Relaxed structures from a DFT study of a recoiling O atom in Al2O3; corundum structure, bonded to 4 Al, 190-atom cell at 0 K, 49° from pointing at a bonded neighbour, on a line that passes 0.3 Å from the O atom 4.3 Å ahead

They can include metastable forms, forms that only their symmetry keeps from distorting, and reference structures, such as a clean host or a free molecule. Many lattices were held, and may come from another functional. Learned potentials proposed many of the starting structures, and made any amorphous part.

A supercell after a recoil (76 Al and 114 O atoms), relaxed in r2SCAN:
190
Lattice="11.8813 -1.3719 -4.3244 -7.1288 -9.6036 -4.3244 -4.7525 10.9755 -4.3244" pbc="T T T"
Al 0.01 0 -10.962
Al 0.011 -2.744 -10.478
Al -2.373 1.366 -10.48
Al 2.39 1.381 -10.485
O 3.1 -5.383 -9.65
O 0.921 4.064 -9.711
O 0.925 -4.12 -9.64
O -1.624 -2.851 -9.635
O 3.11 -2.859 -9.647
O -4.004 -1.256 -9.624
O 0.738 -1.265 -9.642
O -6.207 -0.013 -9.648
O -1.452 -0.002 -9.639
O 3.301 -0.005 -9.646
O -4.022 1.258 -9.643
O 0.737 1.254 -9.648
O 3.144 2.836 -9.642
O -1.647 2.852 -9.644
O 3.093 5.381 -9.607
Al 2.351 6.918 -8.865
Al 0.011 -5.497 -8.797
Al 4.733 -5.492 -8.815
Al -7.127 -1.384 -8.81
Al -2.352 -1.376 -8.783
Al 2.382 -1.374 -8.805
Al -4.756 2.735 -8.801
Al 0.003 2.736 -8.808
Al 4.798 2.717 -8.801
Al 2.468 4.018 -8.359
Al 4.759 -8.239 -8.325
Al -2.357 -4.127 -8.293
Al 2.37 -4.118 -8.328
Al -9.501 -0.002 -8.32
Al -4.745 -0.006 -8.317
Al 0.009 -0.002 -8.32
Al 4.761 -0.011 -8.326
Al -2.388 4.109 -8.32
Al 4.757 8.229 -8.313
O 1.118 5.769 -7.948
O 3.839 -9.605 -7.478
O 1.652 -8.344 -7.478
O 6.41 -8.345 -7.495
O -0.722 -6.757 -7.472
O 4.033 -6.746 -7.49
O -3.285 -5.503 -7.458
O 1.466 -5.492 -7.477
O -5.474 -4.227 -7.473
O -0.717 -4.231 -7.468
O 4.027 -4.238 -7.497
O -7.852 -2.644 -7.488
O -3.086 -2.635 -7.458
O 1.65 -2.639 -7.482
O 6.399 -2.638 -7.493
O -10.419 -1.374 -7.478
O -5.665 -1.388 -7.487
O -0.908 -1.373 -7.474
O 3.834 -1.375 -7.488
O -7.852 -0.118 -7.484
O -3.1 -0.113 -7.475
O 1.654 -0.116 -7.479
O 6.405 -0.119 -7.479
O -10.228 1.479 -7.482
O -5.48 1.47 -7.485
O -0.728 1.473 -7.48
O 4.038 1.462 -7.476
O -8.039 2.734 -7.479
O -3.298 2.734 -7.48
O 1.458 2.715 -7.504
O 6.249 2.718 -7.487
O -5.485 3.996 -7.479
O -0.756 3.986 -7.462
O 4.117 3.96 -7.489
O -3.122 5.595 -7.482
O 6.41 5.595 -7.477
O -0.999 6.909 -7.469
O 3.833 6.865 -7.471
O 1.655 8.113 -7.485
O 6.405 8.122 -7.477
O 4.026 9.711 -7.476
O 2.084 5.225 -7.012
Al 7.071 -6.79 -6.709
Al 4.745 -2.737 -6.661
Al -2.37 -6.87 -6.631
Al 2.376 -6.866 -6.636
Al -9.502 -2.75 -6.644
Al -4.738 -2.747 -6.618
Al 0.006 -2.744 -6.633
Al -7.125 1.362 -6.641
Al -2.372 1.365 -6.638
Al 2.383 1.365 -6.641
Al 7.142 1.36 -6.638
Al -4.761 5.478 -6.64
Al -0.125 5.505 -6.614
Al 4.778 5.478 -6.629
Al 2.377 9.6 -6.643
Al -2.375 -9.61 -6.16
Al -4.743 -5.498 -6.153
Al 0 -5.491 -6.152
Al 4.74 -5.493 -6.164
Al -7.126 -1.378 -6.165
Al 2.372 -1.369 -6.159
Al 7.123 -1.362 -6.171
Al -4.743 2.731 -6.161
Al -0.003 2.738 -6.155
Al 4.773 2.737 -6.16
Al 9.506 2.735 -6.159
Al -2.418 6.887 -6.158
Al -2.377 -1.378 -6.147
Al -7.135 6.85 -6.145
Al 2.445 6.862 -6.087
O 5.462 -3.949 -5.419
O 0.734 6.732 -5.35
O -4.022 -9.715 -5.32
O -6.398 -8.125 -5.32
O -1.646 -8.131 -5.319
O -3.83 -6.869 -5.31
O 0.919 -6.865 -5.316
O -6.393 -5.595 -5.309
O -1.644 -5.603 -5.307
O 3.109 -5.595 -5.31
O -4.022 -4.023 -5.306
O 0.725 -4.008 -5.315
O -6.215 -2.761 -5.318
O -1.458 -2.748 -5.307
O 3.279 -2.736 -5.321
O 8.049 -2.727 -5.329
O -4.022 -1.5 -5.316
O 0.726 -1.481 -5.318
O 5.479 -1.47 -5.318
O 10.234 -1.484 -5.313
O -6.395 0.097 -5.323
O -1.643 0.104 -5.316
O 3.107 0.111 -5.318
O 7.863 0.106 -5.317
O -3.834 1.358 -5.318
O 0.922 1.369 -5.319
O 5.679 1.37 -5.315
O 10.428 1.368 -5.314
O -6.384 2.615 -5.321
O -1.654 2.626 -5.314
O 3.107 2.644 -5.326
O 7.868 2.627 -5.312
O -4.019 4.219 -5.323
O 0.677 4.199 -5.263
O 5.509 4.212 -5.313
O -6.2 5.479 -5.322
O -1.49 5.502 -5.313
O -4.036 6.752 -5.312
O -6.406 8.338 -5.309
O -1.653 8.345 -5.313
O -3.838 9.605 -5.313
O 3.373 5.497 -5.221
Al -4.75 -8.238 -4.476
Al -2.376 -4.12 -4.465
Al 2.36 -4.106 -4.472
Al -4.745 -0.029 -4.483
Al 0.003 0 -4.476
Al 4.755 0.005 -4.477
Al 9.508 -0.003 -4.473
Al -2.382 4.106 -4.472
Al 2.376 4.114 -4.466
Al -4.757 8.235 -4.47
Al -2.38 -6.865 -3.991
Al -0.016 -2.742 -3.993
Al 4.734 -2.732 -4
Al -2.377 1.363 -4
Al 2.378 1.371 -3.999
Al 7.133 1.368 -3.995
Al -4.745 5.484 -3.996
Al 0.006 5.469 -3.983
Al -4.794 -2.819 -3.947
O -0.736 -1.261 -3.153
O 4.02 -1.258 -3.154
O -3.291 -0.004 -3.158
O 1.457 0.002 -3.157
O 6.214 -0.003 -3.155
O -0.728 1.26 -3.155
O 4.025 1.261 -3.158
O -3.098 2.844 -3.153
O -3.105 5.374 -3.156
O -3.11 -5.379 -3.145
O -0.924 -4.119 -3.15
O -3.113 -2.863 -3.138
O 1.613 -2.836 -3.147
O 1.652 2.848 -3.148
O -0.926 4.113 -3.142
Al -2.379 -1.372 -2.314
Al 2.37 -1.365 -2.314
Al 0.001 2.737 -2.316
Al -0.003 -0.002 -1.833
